Relaxed crystal structures

KMgCl3 (Pm-3m), relaxed in r2SCAN:
{"group": "Pm-3m", "cell": {"a": 4.973}, "sites": [["K", "1a", 0, 0, 0], ["Mg", "1b", 0.5, 0.5, 0.5], ["Cl", "3c", 0, 0.5, 0.5]]}

KCaBr3 (Pm-3m), relaxed in r2SCAN:
{"group": "Pm-3m", "cell": {"a": 5.659}, "sites": [["K", "1a", 0, 0, 0], ["Ca", "1b", 0.5, 0.5, 0.5], ["Br", "3c", 0, 0.5, 0.5]]}

KMgBr3 (Pm-3m), relaxed in r2SCAN:
{"group": "Pm-3m", "cell": {"a": 5.306}, "sites": [["K", "1a", 0, 0, 0], ["Mg", "1b", 0.5, 0.5, 0.5], ["Br", "3c", 0, 0.5, 0.5]]}

KMgBr3 (R3m), relaxed in r2SCAN:
{"group": "R3m", "cell": {"a": 4.761, "c": 25.661}, "sites": [["K", "3a", 0, 0, 0.5], ["Mg", "3a", 0, 0, -0.0011], ["Br", "3a", 0, 0, 0.0975], ["Br", "3a", 0, 0, 0.9002], ["Br", "3a", 0, 0, 0.6649]]}

KScOCl2 (P4/mmm), relaxed in r2SCAN:
{"group": "P4/mmm", "cell": {"a": 5.25, "c": 3.911}, "sites": [["K", "1d", 0.5, 0.5, 0.5], ["Sc", "1a", 0, 0, 0], ["O", "1b", 0, 0, 0.5], ["Cl", "2f", 0, 0.5, 0]]}

KMgBrCl2 (P4/mmm), relaxed in r2SCAN:
{"group": "P4/mmm", "cell": {"a": 4.956, "c": 5.364}, "sites": [["K", "1d", 0.5, 0.5, 0.5], ["Mg", "1a", 0, 0, 0], ["Br", "1b", 0, 0, 0.5], ["Cl", "2f", 0, 0.5, 0]]}

KMgBr3 (Pm), relaxed in r2SCAN:
{"group": "Pm", "cell": {"a": 8.251, "b": 4.362, "c": 4.914, "beta": 107.17}, "sites": [["K", "1b", 0.418, 0.5, 0.467], ["Mg", "1a", -0.0145, 0, -0.0671], ["Br", "1b", -0.0056, 0.5, 0.216], ["Br", "1a", 0.283, 0, 0.8905], ["Br", "1a", 0.718, 0, 0.5456]]}

KMgBr3 (R3m), relaxed in HSE06:
{"group": "R3m", "cell": {"a": 4.795, "c": 25.692}, "sites": [["K", "3a", 0, 0, 0.5], ["Mg", "3a", 0, 0, -0.0011], ["Br", "3a", 0, 0, 0.097], ["Br", "3a", 0, 0, 0.9007], ["Br", "3a", 0, 0, 0.6651]]}

KMgBr3 (Pm-3m), relaxed in HSE06:
{"group": "Pm-3m", "cell": {"a": 5.32}, "sites": [["K", "1a", 0, 0, 0], ["Mg", "1b", 0.5, 0.5, 0.5], ["Br", "3c", 0, 0.5, 0.5]]}
